Relaxed structures from a DFT study of F on O's site in amorphous InGaZnO4 of low density (5.53 g/cm³)

They can include metastable forms and reference structures, such as a clean host or a free molecule. Learned potentials proposed many of the starting structures, and made any amorphous part.

A periodic cell (1 F, 24 Ga, 24 In, 95 O and 24 Zn atoms, charge +1), relaxed in r2SCAN:
168
Lattice="13.1285 0 0 0 13.1285 0 0 0 13.1285" pbc="T T T"
O 2.976 2.421 0.131
O 7.817 0.077 0.229
Zn 6.168 3.605 0.184
O 1.89 8.004 0.231
Zn 1.369 0.634 0.343
O 10.759 11.677 0.417
In 9.696 7.674 0.55
In 5.807 10.073 0.517
O 0.404 4.071 0.624
O 3.76 9.88 0.698
Ga 6.166 0.509 0.839
O 5.175 12.113 0.762
O 5.393 7.878 0.877
O 12.759 0.888 1.105
Zn 9.421 2.73 1.237
O 5.722 5.138 1.27
O 2.643 5.307 1.268
Ga 3.511 8.163 1.25
O 7.697 10.307 1.331
Zn 11.876 10.475 1.34
O 10.975 3.946 1.414
In 3.303 11.721 1.547
Zn 12.503 2.636 1.693
F 10.601 9.12 1.778
Zn 3.833 1.903 1.93
O 0.45 9.975 1.916
O 2.49 0.472 2.032
Zn 0.818 8.047 2.011
O 8.729 6.925 2.166
Ga 4.18 5.043 2.302
O 5.685 1.265 2.429
Zn 0.854 5.007 2.354
In 6.617 6.837 2.465
O 0.057 6.602 2.914
O 2.665 8.12 2.874
O 3.766 3.443 3.041
O 9.649 2.461 3.128
O 12.954 3.58 3.368
Zn 10.9 3.969 3.438
In 7.643 10.606 3.353
O 4.655 6.409 3.451
O 6.821 8.698 3.535
O 2.943 11.152 3.516
O 5.774 11.561 3.725
Zn 1.782 0.117 3.809
Zn 1.131 10.347 3.817
Ga 5.968 0.3 3.983
O 7.393 5.797 4.125
In 9.301 6.711 4.197
O 10.979 7.931 4.338
O 7.748 0.249 4.396
Ga 3.543 7.562 4.4
Ga 12.664 7.312 4.525
Ga 8.847 1.758 4.572
O 9.24 10.867 4.561
Ga 4.332 10.79 4.661
O 1.801 1.743 4.785
O 0.664 8.767 4.842
O 0.769 12.004 4.833
O 10.392 5.067 4.876
O 4.599 0.979 4.995
In 3.61 2.934 5.04
Ga 0.58 3.075 4.979
O 4.47 9 5.116
Ga 6.949 4.56 5.298
Zn 10.16 9.37 5.263
O 1.939 4.261 5.476
O 7.821 2.923 5.567
In 6.539 8.587 5.567
O 5.195 4.252 5.72
Zn 8.999 12.375 5.709
O 9.967 0.92 5.793
O 8.601 8.015 5.838
O 12.981 6.211 5.997
O 2.991 6.876 6.061
O 12.404 3.128 6.256
O 4.28 11.592 6.296
Ga 1.577 5.734 6.456
O 6.911 10.476 6.521
Zn 0.241 9.383 6.558
Ga 1.019 12.368 6.618
Ga 4.125 0.35 6.686
In 11.346 4.947 6.742
O 11.381 9.871 6.693
O 7.67 5.075 6.957
In 11.37 1.567 7.164
O 3.893 2.433 7.185
O 2.371 0.265 7.314
O 6.172 7.577 7.335
O 12.514 12.928 7.267
Ga 8.195 3.346 7.412
Ga 5.16 3.776 7.509
O 1.288 10.729 7.501
O 9.983 3.321 7.725
O 10.421 6.658 7.737
In 8.207 6.917 7.675
Ga 5.612 11.361 7.693
Zn 11.211 11.618 7.673
O 9.261 11.87 7.694
In 4.259 7.119 7.815
Ga 8.194 10.335 7.84
O 5.424 0.077 7.977
Zn 2.359 2.009 8.165
O 6.61 2.912 8.236
O 1.492 5.653 8.339
O 0.041 8.511 8.395
In 11.049 8.64 8.361
O 4.504 5.157 8.529
Zn 2.849 10.155 8.58
O 8.894 8.858 8.67
O 4.682 10.225 8.795
O 11.857 4.819 8.946
O 2.841 8.153 8.871
O 0.905 2.513 9.087
Ga 1.234 7.335 9.075
O 7.07 11.092 9.098
O 11.325 1.307 9.259
Zn 5.839 1.478 9.291
Zn 0.324 10.459 9.281
O 11.558 10.573 9.367
Zn 8.423 12.462 9.538
Ga 10.529 6.006 9.589
O 8.616 6.167 9.674
In 10.663 3.147 9.89
In 0.614 4.396 9.874
Zn 5.936 9.741 10.127
O 4.29 2.537 10.222
O 1.898 10.854 10.245
O 8.67 2.915 10.349
O 10.946 7.691 10.316
O 7.098 0.519 10.437
In 13.064 1.261 10.473
In 4.28 4.635 10.531
O 6.513 8.065 10.697
O 0.599 6.892 10.81
In 8.579 8.092 10.767
O 9.43 12.141 11.13
O 12.473 3.245 11.236
O 10.371 4.946 11.209
O 2.192 4.611 11.349
Ga 2.418 12.206 11.305
Zn 5.924 12.356 11.264
O 4.125 12.924 11.255
In 8.253 4.721 11.404
O 4.05 6.54 11.421
In 11.193 10.994 11.369
O 1.791 0.85 11.472
O 6.139 4.742 11.574
Ga 12.276 7.808 11.636
O 12.353 12.787 11.611
In 8.407 1.459 11.848
Ga 3.866 1.603 11.761
O 6.611 10.679 11.829
Zn 2.259 6.753 11.912
O 12.642 9.552 12.097
O 9.546 9.339 12.18
In 5.945 6.766 12.252
O 8.18 6.694 12.445
O 5.499 1.82 12.809
In 11.733 4.673 12.773
O 10.257 1.615 12.865
In 8.599 11.261 12.856
O 11.592 6.824 13.035
Zn 1.233 9.911 13.03
O 1.888 11.741 13.047
Ga 11.424 0.267 13.12
O 8.07 3.268 13.092
Ga 2.116 4.026 13.108

A periodic cell (1 F, 24 Ga, 24 In, 95 O and 24 Zn atoms, charge +1), relaxed in HSE06:
168
Lattice="13.1285 0 0 0 13.1285 0 0 0 13.1285" pbc="T T T"
Ga 11.391 0.256 0.007
O 3.035 2.469 0.119
O 7.802 0.055 0.197
Zn 6.184 3.625 0.191
O 1.923 8.011 0.237
Zn 1.318 0.557 0.347
O 10.75 11.66 0.415
In 9.684 7.648 0.543
In 5.812 10.084 0.514
O 0.403 4.066 0.605
O 3.792 9.885 0.742
O 5.172 12.119 0.765
Ga 6.176 0.501 0.856
O 5.406 7.874 0.868
O 12.726 0.873 1.12
Zn 9.427 2.738 1.242
O 5.716 5.135 1.292
O 2.637 5.287 1.285
Ga 3.536 8.167 1.256
O 7.681 10.333 1.333
O 10.982 3.946 1.4
Zn 11.842 10.449 1.365
In 3.314 11.725 1.553
Zn 12.506 2.639 1.682
F 10.571 9.097 1.783
Zn 3.822 1.905 1.931
O 0.436 9.969 1.913
O 2.478 0.466 2.01
Zn 0.853 8.047 2.026
O 8.718 6.922 2.162
Zn 0.839 5.007 2.34
Ga 4.177 5.033 2.313
O 5.677 1.245 2.438
In 6.615 6.82 2.47
O 0.061 6.607 2.911
O 2.69 8.11 2.876
O 9.646 2.469 3.135
O 3.781 3.435 3.059
In 7.638 10.573 3.35
O 12.952 3.576 3.366
Zn 10.904 3.964 3.441
O 4.66 6.4 3.455
O 2.955 11.155 3.514
O 6.828 8.676 3.552
O 5.794 11.556 3.742
Zn 1.761 0.139 3.795
Zn 1.128 10.356 3.809
Ga 5.971 0.297 3.995
O 7.406 5.763 4.104
In 9.291 6.702 4.191
O 10.962 7.918 4.333
O 7.744 0.274 4.414
Ga 3.563 7.557 4.401
Ga 12.649 7.31 4.513
Ga 8.849 1.769 4.579
O 9.221 10.86 4.553
Ga 4.339 10.789 4.659
O 1.798 1.761 4.769
O 0.635 8.774 4.828
O 0.759 12.013 4.811
O 10.404 5.08 4.873
O 4.606 0.98 5.003
In 3.61 2.931 5.048
Ga 0.579 3.087 4.978
O 4.482 8.999 5.107
Ga 6.942 4.564 5.303
Zn 10.152 9.362 5.258
O 1.938 4.254 5.498
O 7.83 2.938 5.569
In 6.541 8.59 5.581
O 5.197 4.242 5.731
Zn 8.996 12.381 5.696
O 9.973 0.927 5.79
O 8.59 7.997 5.835
O 12.979 6.208 5.982
O 2.993 6.869 6.055
O 12.402 3.13 6.255
O 4.297 11.588 6.293
Ga 1.57 5.738 6.452
O 6.91 10.458 6.541
Zn 0.226 9.379 6.551
Ga 1 12.361 6.597
Ga 4.127 0.339 6.681
In 11.345 4.952 6.738
O 11.364 9.857 6.701
O 7.674 5.087 6.952
In 11.371 1.57 7.154
O 3.884 2.433 7.185
O 12.498 12.924 7.239
O 2.361 0.26 7.268
O 6.163 7.559 7.325
Ga 8.196 3.361 7.403
Ga 5.15 3.769 7.515
O 1.288 10.728 7.479
O 9.979 3.325 7.724
O 10.426 6.658 7.739
In 8.211 6.92 7.672
Ga 5.616 11.361 7.701
Zn 11.204 11.608 7.675
O 9.258 11.866 7.685
In 4.257 7.096 7.801
Ga 8.198 10.336 7.849
O 5.414 0.075 7.979
Zn 2.326 1.985 8.123
O 6.613 2.919 8.226
O 1.474 5.662 8.335
O 0.041 8.511 8.387
In 11.051 8.638 8.367
O 4.497 5.151 8.535
Zn 2.853 10.152 8.586
O 8.898 8.855 8.667
O 2.848 8.142 8.845
O 4.683 10.248 8.812
O 11.859 4.819 8.943
O 0.939 2.512 9.129
Ga 1.234 7.343 9.069
O 7.075 11.095 9.097
O 11.359 1.34 9.244
Zn 5.853 1.482 9.284
Zn 0.334 10.466 9.254
O 11.57 10.571 9.372
Ga 10.531 6.008 9.583
Zn 8.422 12.456 9.551
O 8.622 6.176 9.667
In 10.662 3.156 9.876
In 0.616 4.393 9.864
Zn 5.942 9.752 10.135
O 1.898 10.895 10.224
O 4.327 2.561 10.253
O 10.953 7.689 10.306
O 7.112 0.529 10.443
O 8.686 2.923 10.367
In 13.059 1.285 10.5
In 4.289 4.644 10.538
O 6.527 8.08 10.711
O 0.609 6.932 10.808
In 8.582 8.081 10.765
O 9.435 12.073 11.121
O 12.463 3.263 11.227
O 10.372 4.948 11.198
O 2.184 4.632 11.344
Ga 2.424 12.223 11.307
Zn 5.929 12.389 11.299
O 4.122 12.955 11.271
In 8.258 4.728 11.398
O 4.062 6.534 11.427
In 11.214 11.005 11.366
O 1.758 0.842 11.508
O 6.149 4.76 11.578
Ga 12.268 7.812 11.631
O 12.324 12.812 11.62
Ga 3.911 1.628 11.786
O 6.595 10.693 11.835
In 8.376 1.49 11.868
Zn 2.267 6.768 11.902
O 12.628 9.553 12.101
In 5.953 6.778 12.241
O 9.521 9.3 12.199
O 8.179 6.678 12.434
O 5.543 1.818 12.821
In 11.728 4.674 12.763
In 8.603 11.24 12.848
O 10.22 1.592 12.882
O 11.578 6.816 13.015
Zn 1.216 9.902 13.047
O 1.911 11.714 13.043
O 8.079 3.288 13.092
Ga 2.117 4.033 13.099

A periodic cell (24 Ga, 24 In, 96 O and 24 Zn atoms), relaxed in r2SCAN:
168
Lattice="13.1285 0 0 0 13.1285 0 0 0 13.1285" pbc="T T T"
O 3.112 2.589 0.114
O 7.808 0.165 0.234
Zn 6.114 3.678 0.164
O 1.908 8.133 0.244
Zn 1.247 0.489 0.396
O 10.688 11.73 0.365
In 9.737 7.724 0.505
O 5.106 12.283 0.489
O 0.375 4.055 0.63
In 5.809 10.194 0.693
Ga 6.152 0.623 0.813
O 5.343 7.894 0.844
O 3.828 9.983 1.038
O 12.651 0.874 1.124
Zn 9.369 2.736 1.224
O 2.569 5.397 1.246
O 5.633 5.131 1.311
Ga 3.496 8.226 1.297
O 7.695 10.464 1.301
O 10.933 3.943 1.43
Zn 11.67 10.431 1.39
Zn 12.488 2.634 1.698
In 3.443 11.874 1.741
O 10.337 9.212 1.804
Zn 3.734 1.987 1.935
O 0.305 10.002 1.913
O 2.406 0.549 2.046
Zn 0.785 8.101 2.036
O 8.641 7.196 2.224
Ga 4.078 5.09 2.313
O 5.596 1.365 2.378
Zn 0.791 5.023 2.352
In 6.533 6.792 2.457
O 0.006 6.626 2.897
O 2.606 8.07 2.892
In 8.598 9.556 2.888
O 9.545 2.416 3.121
O 3.577 3.518 3.054
O 5.206 11.734 3.345
O 12.909 3.578 3.382
O 6.749 8.702 3.423
Zn 10.849 3.855 3.466
O 4.621 6.412 3.496
O 2.62 11.25 3.602
Zn 1.659 0.105 3.834
Zn 0.844 10.441 3.825
Ga 5.833 0.268 3.882
O 7.439 5.543 3.911
In 9.25 6.571 4.22
O 7.579 0.235 4.405
Ga 3.514 7.598 4.415
O 10.896 7.835 4.379
Ga 12.612 7.296 4.521
O 9.208 10.654 4.524
Ga 8.729 1.696 4.569
Ga 4.135 10.87 4.596
O 1.741 1.746 4.79
O 0.544 8.799 4.827
O 10.365 4.974 4.897
O 0.487 12.096 4.861
O 4.56 1.051 4.979
In 3.545 2.956 5.044
Ga 0.521 3.071 5.007
O 4.421 9.089 5.041
Ga 6.893 4.521 5.248
Zn 10.161 9.27 5.399
O 1.873 4.258 5.536
In 6.525 8.813 5.46
Zn 8.817 12.231 5.528
O 7.763 2.897 5.587
O 9.866 0.802 5.736
O 5.143 4.278 5.706
O 8.511 7.964 5.742
O 12.948 6.208 6
O 2.948 6.93 6.075
O 4.28 11.641 6.247
O 12.324 3.083 6.263
Ga 1.551 5.763 6.477
O 6.922 10.602 6.502
Ga 4.087 0.387 6.65
Zn 0.244 9.383 6.577
Ga 0.922 12.411 6.62
O 11.383 9.872 6.73
In 11.318 4.931 6.759
O 7.639 5.109 6.88
In 11.221 1.527 7.138
O 3.838 2.48 7.19
O 6.145 7.684 7.199
O 2.322 0.289 7.268
Ga 8.125 3.377 7.407
O 12.459 12.956 7.364
Ga 5.096 3.83 7.507
O 1.259 10.767 7.485
In 8.133 6.959 7.628
O 9.912 3.311 7.72
O 10.375 6.674 7.714
Ga 5.584 11.413 7.677
Zn 11.142 11.631 7.673
O 9.221 11.906 7.663
In 4.27 7.236 7.801
Ga 8.174 10.389 7.85
O 5.37 0.12 7.959
Zn 2.31 2.013 8.156
O 6.543 2.97 8.249
O 1.458 5.685 8.357
O 0.038 8.535 8.41
In 11.047 8.647 8.388
O 4.493 5.255 8.505
O 8.872 8.876 8.606
Zn 2.823 10.237 8.59
O 4.668 10.219 8.733
O 11.808 4.827 8.941
O 2.824 8.219 8.864
O 0.903 2.536 9.136
Ga 1.241 7.373 9.095
O 7.034 11.121 9.094
O 11.281 1.35 9.261
Zn 5.773 1.504 9.297
Zn 0.293 10.529 9.284
O 11.528 10.587 9.371
Zn 8.338 12.519 9.535
Ga 10.474 6.02 9.568
O 8.566 6.206 9.643
In 10.599 3.163 9.898
In 0.576 4.428 9.884
O 4.244 2.64 10.195
Zn 5.892 9.839 10.155
O 1.87 10.981 10.214
O 8.588 2.983 10.328
O 10.928 7.686 10.309
O 6.999 0.527 10.464
In 13.024 1.288 10.486
In 4.235 4.724 10.511
O 6.483 8.098 10.568
In 8.545 8.15 10.718
O 0.594 6.931 10.82
O 9.397 12.224 11.088
O 4.059 13.058 11.093
O 12.427 3.285 11.235
O 10.32 4.973 11.203
O 2.15 4.68 11.35
Ga 2.397 12.287 11.34
In 8.203 4.793 11.4
O 3.997 6.636 11.369
In 11.138 11.012 11.366
Zn 5.81 12.413 11.452
O 1.718 0.913 11.589
O 6.094 4.862 11.578
Ga 12.269 7.836 11.62
O 12.322 12.809 11.611
Ga 3.867 1.697 11.744
In 8.306 1.537 11.827
O 6.516 10.677 11.872
Zn 2.232 6.833 11.959
O 9.534 9.428 12.051
O 12.627 9.579 12.068
In 5.897 6.903 12.18
O 8.171 6.793 12.439
O 5.574 1.89 12.685
O 10.208 1.694 12.796
In 11.685 4.659 12.774
In 8.553 11.336 12.792
O 11.597 6.821 13.011
Ga 11.332 0.308 13.083
O 8.034 3.365 13.092
Ga 2.087 4.08 13.1
Zn 1.137 10.017 13.112
O 1.978 11.748 13.093

A periodic cell (1 F, 24 Ga, 24 In, 95 O and 24 Zn atoms, charge -1), relaxed in r2SCAN:
168
Lattice="13.1285 0 0 0 13.1285 0 0 0 13.1285" pbc="T T T"
Ga 11.644 0.238 0.032
O 2.898 2.317 0.151
Zn 6.241 3.515 0.185
Zn 0.282 10.639 0.184
O 7.685 13.095 0.16
O 1.358 7.503 0.306
Zn 1.531 0.772 0.364
O 11.546 11.492 0.393
In 9.699 7.798 0.545
In 5.606 9.868 0.589
O 0.52 4.338 0.673
Ga 6.033 0.342 0.769
O 5.859 7.847 0.779
O 3.526 9.641 0.879
O 5.088 11.915 0.894
O 12.921 1.1 1.019
O 2.953 5.297 1.012
Zn 9.517 2.661 1.229
O 5.905 5.079 1.24
O 7.596 10.22 1.231
O 11.014 3.933 1.367
Ga 2.202 8.598 1.544
Zn 10.79 10.141 1.569
In 3.188 11.607 1.579
Zn 12.707 2.838 1.721
Zn 12.291 8.149 1.666
Zn 1.237 5.997 1.814
Zn 3.913 1.881 1.93
O 0.674 9.711 1.91
O 2.586 0.424 2.119
Ga 4.343 5.065 2.222
O 8.88 6.888 2.15
O 5.719 1.151 2.389
In 6.745 6.869 2.418
F 9.692 11.405 2.452
O 12.845 6.672 2.743
O 3.879 3.464 2.983
O 2.383 7.526 3.008
O 9.566 2.55 3.135
In 7.789 10.657 3.245
Zn 10.899 3.973 3.449
O 4.831 6.369 3.428
O 12.765 3.416 3.506
O 2.968 10.898 3.522
O 7.08 8.689 3.552
Zn 1.754 0.181 3.819
O 5.85 11.496 3.796
Zn 1.107 10.298 3.867
Ga 5.988 0.234 3.962
O 7.498 5.754 4.063
In 9.367 6.727 4.194
O 11.01 8.058 4.226
Ga 3.64 7.456 4.325
O 7.767 0.242 4.395
Ga 12.71 7.347 4.444
Ga 8.833 1.761 4.551
Ga 4.383 10.72 4.669
O 1.838 1.78 4.8
O 0.821 12.005 4.803
O 10.431 5.101 4.912
O 0.635 8.787 4.923
O 4.625 0.949 4.97
In 3.649 2.95 4.978
Ga 0.592 3.108 4.985
O 4.571 8.913 5.02
O 8.943 10.707 4.959
Ga 6.988 4.575 5.259
Zn 10.16 9.334 5.363
O 1.985 4.252 5.487
In 6.66 8.625 5.546
O 7.827 2.922 5.569
O 5.237 4.245 5.691
Zn 9.01 12.401 5.739
O 9.955 0.942 5.8
O 13.029 6.236 5.919
O 8.676 7.925 5.886
O 3.083 6.826 6.019
O 4.262 11.539 6.314
O 12.512 3.167 6.377
Ga 1.619 5.757 6.407
Ga 1.017 12.338 6.611
Ga 4.134 0.336 6.657
In 11.42 4.976 6.747
Zn 0.254 9.36 6.651
O 11.404 9.857 6.748
O 6.829 10.406 6.705
O 7.668 5.072 6.946
In 11.395 1.599 7.136
O 3.928 2.41 7.138
O 12.492 12.934 7.163
O 2.371 0.267 7.265
O 6.222 7.586 7.313
Ga 8.236 3.356 7.386
Ga 5.208 3.737 7.468
O 1.258 10.743 7.539
O 10.014 3.343 7.73
In 8.244 6.886 7.697
In 4.319 7.041 7.742
Ga 5.575 11.357 7.743
Zn 11.239 11.623 7.694
O 10.501 6.675 7.762
O 9.262 11.896 7.772
Ga 8.189 10.358 7.932
O 5.434 0.078 7.966
Zn 2.312 2.051 8.012
O 6.66 2.899 8.224
O 1.556 5.68 8.287
In 11.086 8.647 8.426
O 4.557 5.106 8.504
O 0.095 8.515 8.505
Zn 2.829 10.201 8.564
O 8.926 8.854 8.686
O 2.943 8.189 8.763
O 11.926 4.814 8.954
O 4.62 10.467 9.03
O 0.964 2.58 9.063
Ga 1.364 7.342 9.081
O 11.402 1.318 9.222
O 7.083 11.089 9.241
Zn 5.876 1.497 9.292
O 11.52 10.606 9.374
Zn 0.293 10.348 9.541
Zn 8.477 12.544 9.5
Ga 10.613 5.997 9.605
O 8.703 6.085 9.652
In 10.752 3.147 9.889
In 0.696 4.455 9.893
Zn 5.858 9.526 10.091
O 4.38 2.503 10.233
O 1.935 10.889 10.225
O 7.101 0.491 10.409
In 0.029 1.297 10.434
O 8.789 2.823 10.403
O 11.022 7.666 10.369
In 4.356 4.604 10.517
O 6.596 7.908 10.56
In 8.652 8.025 10.736
O 0.726 6.784 10.767
Zn 5.848 12.156 10.813
O 10.457 4.931 11.227
O 9.371 12.204 11.203
O 12.562 3.256 11.261
O 2.313 4.5 11.315
O 4.119 6.547 11.324
Ga 2.428 12.173 11.345
O 1.89 0.853 11.367
In 8.348 4.65 11.438
In 11.114 11.026 11.374
O 4.16 12.838 11.354
O 12.369 12.836 11.505
O 6.227 4.699 11.555
Ga 12.496 7.8 11.615
Ga 3.856 1.545 11.722
O 12.763 9.609 11.739
O 6.303 10.539 11.811
In 8.482 1.325 11.873
Zn 2.442 6.721 12.1
O 9.498 9.466 12.092
In 6.018 6.714 12.234
O 8.355 6.683 12.401
In 8.197 11.159 12.623
In 11.818 4.733 12.798
O 5.401 1.783 12.88
O 10.248 1.365 13.027
O 11.687 6.925 13.047
O 8.133 3.164 13.068
Ga 2.164 3.98 13.085
O 1.79 11.864 13.1

A periodic cell (1 F, 24 Ga, 24 In, 95 O and 24 Zn atoms, charge -1), relaxed in HSE06:
168
Lattice="13.1285 0 0 0 13.1285 0 0 0 13.1285" pbc="T T T"
Ga 11.64 0.234 0.034
O 2.864 2.321 0.135
O 7.651 13.086 0.113
Zn 6.253 3.525 0.189
Zn 0.294 10.638 0.176
O 1.382 7.497 0.322
Zn 1.529 0.76 0.365
O 11.56 11.492 0.383
In 9.713 7.779 0.546
In 5.608 9.87 0.588
O 0.508 4.345 0.651
Ga 6.03 0.332 0.786
O 5.898 7.856 0.774
O 3.542 9.64 0.881
O 5.079 11.911 0.892
O 12.917 1.104 1.006
O 2.949 5.261 1.043
Zn 9.516 2.655 1.236
O 7.572 10.255 1.243
O 11.01 3.93 1.345
O 5.906 5.083 1.251
Ga 2.222 8.599 1.548
Zn 12.339 8.117 1.616
Zn 10.808 10.143 1.571
In 3.191 11.601 1.576
Zn 12.705 2.849 1.706
Zn 1.254 5.995 1.821
Zn 3.928 1.877 1.911
O 0.695 9.711 1.896
O 2.594 0.413 2.111
Ga 4.353 5.05 2.235
O 8.871 6.923 2.161
O 5.731 1.126 2.407
In 6.744 6.872 2.425
F 9.687 11.393 2.447
O 12.862 6.673 2.749
O 3.912 3.444 2.995
O 2.402 7.543 3.017
O 9.561 2.546 3.143
In 7.783 10.63 3.252
O 4.834 6.365 3.429
O 12.757 3.389 3.504
Zn 10.899 3.958 3.455
O 2.983 10.89 3.512
O 7.06 8.683 3.572
Zn 1.749 0.199 3.812
O 5.864 11.494 3.811
Zn 1.116 10.294 3.858
Ga 5.99 0.229 3.981
O 7.506 5.736 4.048
In 9.36 6.72 4.197
O 10.994 8.041 4.242
Ga 3.653 7.455 4.329
O 7.756 0.265 4.437
Ga 12.697 7.352 4.44
Ga 8.835 1.767 4.564
Ga 4.39 10.715 4.664
O 1.839 1.794 4.795
O 0.831 12.005 4.792
O 10.439 5.108 4.909
O 0.608 8.797 4.92
O 8.943 10.711 4.944
O 4.63 0.952 4.985
In 3.652 2.945 4.981
Ga 0.591 3.115 4.979
O 4.575 8.912 5.026
Ga 6.983 4.582 5.26
Zn 10.147 9.329 5.364
O 1.985 4.252 5.479
O 7.838 2.942 5.569
In 6.657 8.629 5.563
O 5.239 4.237 5.696
Zn 8.989 12.404 5.744
O 9.96 0.945 5.802
O 13.031 6.231 5.907
O 8.66 7.915 5.886
O 3.088 6.817 6.019
O 4.277 11.541 6.303
O 12.508 3.171 6.371
Ga 1.618 5.755 6.396
Zn 0.229 9.368 6.647
Ga 1.003 12.331 6.599
Ga 4.132 0.327 6.657
In 11.421 4.984 6.739
O 6.835 10.399 6.72
O 11.382 9.851 6.761
O 7.666 5.084 6.942
In 11.399 1.602 7.12
O 3.92 2.418 7.14
O 12.478 12.93 7.14
O 2.362 0.26 7.235
O 6.215 7.574 7.31
Ga 8.233 3.373 7.379
Ga 5.197 3.741 7.472
O 1.248 10.744 7.538
O 10.008 3.35 7.728
In 8.242 6.89 7.697
In 4.318 7.036 7.736
Ga 5.571 11.351 7.745
Zn 11.229 11.621 7.701
O 10.501 6.678 7.76
O 9.253 11.893 7.777
Ga 8.184 10.358 7.95
O 5.41 0.069 7.981
Zn 2.288 2.032 7.981
O 6.658 2.908 8.213
O 1.532 5.676 8.275
In 11.077 8.649 8.43
O 4.554 5.11 8.513
O 0.082 8.513 8.499
Zn 2.825 10.178 8.573
O 2.931 8.162 8.749
O 8.922 8.853 8.693
O 11.925 4.819 8.947
O 4.628 10.411 8.99
O 0.991 2.58 9.087
Ga 1.345 7.336 9.062
O 11.432 1.35 9.199
O 7.076 11.097 9.245
Zn 5.877 1.506 9.285
O 11.52 10.605 9.383
Zn 0.296 10.357 9.513
Zn 8.472 12.536 9.515
Ga 10.607 5.998 9.594
O 8.703 6.094 9.646
In 10.756 3.157 9.866
In 0.697 4.449 9.88
Zn 5.874 9.55 10.111
O 1.935 10.897 10.221
O 4.406 2.527 10.276
O 7.113 0.514 10.41
In 0.025 1.313 10.444
O 8.817 2.824 10.424
O 11.016 7.664 10.356
In 4.369 4.62 10.527
O 6.611 7.929 10.596
In 8.657 8.016 10.745
O 0.725 6.805 10.757
Zn 5.87 12.197 10.869
O 12.557 3.268 11.244
O 10.459 4.931 11.213
O 9.371 12.173 11.211
O 2.307 4.528 11.312
Ga 2.434 12.178 11.338
O 1.879 0.843 11.356
In 8.359 4.648 11.441
O 4.134 6.537 11.354
In 11.121 11.028 11.377
O 4.157 12.859 11.351
O 12.342 12.859 11.495
O 6.244 4.717 11.56
Ga 12.48 7.804 11.59
Ga 3.848 1.557 11.737
O 12.75 9.605 11.742
O 6.305 10.558 11.823
In 8.488 1.331 11.88
Zn 2.424 6.721 12.071
O 9.487 9.451 12.105
In 6.032 6.721 12.24
O 8.381 6.669 12.399
In 8.203 11.146 12.633
In 11.812 4.729 12.784
O 5.356 1.792 12.949
O 11.695 6.911 13.022
O 10.222 1.327 13.056
O 8.135 3.159 13.063
Ga 2.153 3.989 13.077
O 1.806 11.858 13.091
